Relaxed structures: P4/mmm MnGa(001) on Pnma SrSnO3(010)

4 cells of MnGa(001) on 1 of SrSnO3(010), with [010] along [001]; the film is strained by +3.4% and +3.4% in the plane and −3.7% along its normal. The learned potential PET-MAD placed the film on the substrate, for up to three pairs of terminations. DFT then relaxed up to 6 Å on each side of the interface, with the rest of the substrate held and the rest of the film rigid, and the same atoms of each slab alone.

The interface (16 Ga, 16 Mn, 30 O, 10 Sn and 10 Sr atoms), relaxed in r2SCAN+rVV10:
82
Lattice="5.7181 0 0 0 5.7189 0 0 0 46.08" pbc="T T F"
O 0.296 0.087 6.568
O 2.564 2.946 6.569
Sr 0.093 2.667 6.743
Sr 2.773 5.524 6.744
O 4.036 1.17 8.368
O 4.541 4.031 8.364
Sn 2.87 2.846 8.582
Sn 5.71 5.705 8.58
O 1.186 1.665 8.861
O 1.673 4.523 8.859
Sr 2.837 0.162 10.639
O 3.232 2.777 10.611
Sr 0.024 3.024 10.638
O 5.347 5.635 10.61
O 1.242 1.615 12.35
O 1.617 4.475 12.35
Sn 0 0 12.632
Sn 2.859 2.859 12.632
O 4.101 1.244 12.914
O 4.476 4.103 12.914
O 0.38 0.071 14.652
Sr 5.689 2.712 14.652
O 2.479 2.93 14.652
Sr 2.888 5.571 14.652
O 4.101 1.244 16.39
O 4.476 4.103 16.39
Sn 0 0 16.673
Sn 2.859 2.859 16.673
O 1.242 1.615 16.955
O 1.617 4.475 16.955
Sr 2.83 0.148 18.693
O 3.24 2.789 18.693
Sr 0.029 3.007 18.693
O 5.338 5.648 18.693
O 1.284 1.586 20.412
O 1.578 4.444 20.412
Sn 0.012 0.012 20.72
Sn 2.848 2.871 20.72
O 4.156 1.307 20.944
O 4.422 4.167 20.944
Sr 5.692 2.781 22.574
Sr 2.885 5.643 22.574
O 0.475 0.049 22.768
O 2.383 2.906 22.764
O 4.252 1.39 24.046
O 4.328 4.252 24.045
Sn 3.124 2.847 24.808
Sn 5.455 5.707 24.809
O 5.201 2.828 26.335
O 3.366 5.687 26.33
Mn 2.896 1.395 27.466
Mn 5.705 1.424 27.481
Mn 2.873 4.282 27.48
Mn 5.683 4.255 27.466
Ga 1.457 2.843 29.23
Ga 1.402 5.702 29.23
Ga 4.274 2.845 29.326
Ga 4.303 5.704 29.325
Mn 0.016 1.423 31.035
Mn 2.847 1.411 31.038
Mn 0.012 4.27 31.038
Mn 2.844 4.283 31.035
Ga 1.43 2.849 32.782
Ga 4.289 2.849 32.782
Ga 1.43 5.708 32.782
Ga 4.289 5.708 32.782
Mn 0 1.419 34.535
Mn 2.86 1.419 34.535
Mn 0 4.279 34.535
Mn 2.86 4.279 34.535
Ga 1.43 2.849 36.288
Ga 4.289 2.849 36.288
Ga 1.43 5.708 36.288
Ga 4.289 5.708 36.288
Mn 0 1.419 38.041
Mn 2.86 1.419 38.041
Mn 0 4.279 38.041
Mn 2.86 4.279 38.041
Ga 1.43 2.849 39.795
Ga 4.289 2.849 39.795
Ga 1.43 5.708 39.795
Ga 4.289 5.708 39.795

The strained slab of P4/mmm MnGa(001) alone (16 Ga and 16 Mn atoms), relaxed in r2SCAN+rVV10:
32
Lattice="5.7181 0 0 0 5.7189 0 0 0 25.6" pbc="T T F"
Mn 2.841 1.318 6.727
Mn 5.7 1.318 6.727
Mn 2.841 4.177 6.727
Mn 5.7 4.177 6.727
Ga 1.411 2.748 8.435
Ga 4.27 2.748 8.435
Ga 1.411 5.607 8.435
Ga 4.27 5.607 8.435
Mn 2.841 1.318 10.179
Mn 5.7 1.318 10.179
Mn 2.841 4.177 10.179
Mn 5.7 4.177 10.179
Ga 1.411 2.748 11.923
Ga 4.27 2.748 11.923
Ga 1.411 5.607 11.923
Ga 4.27 5.607 11.923
Mn 2.841 1.318 13.677
Mn 5.7 1.318 13.677
Mn 2.841 4.177 13.677
Mn 5.7 4.177 13.677
Ga 1.411 2.748 15.43
Ga 4.27 2.748 15.43
Ga 1.411 5.607 15.43
Ga 4.27 5.607 15.43
Mn 2.841 1.318 17.183
Mn 5.7 1.318 17.183
Mn 2.841 4.177 17.183
Mn 5.7 4.177 17.183
Ga 1.411 2.748 18.936
Ga 4.27 2.748 18.936
Ga 1.411 5.607 18.936
Ga 4.27 5.607 18.936
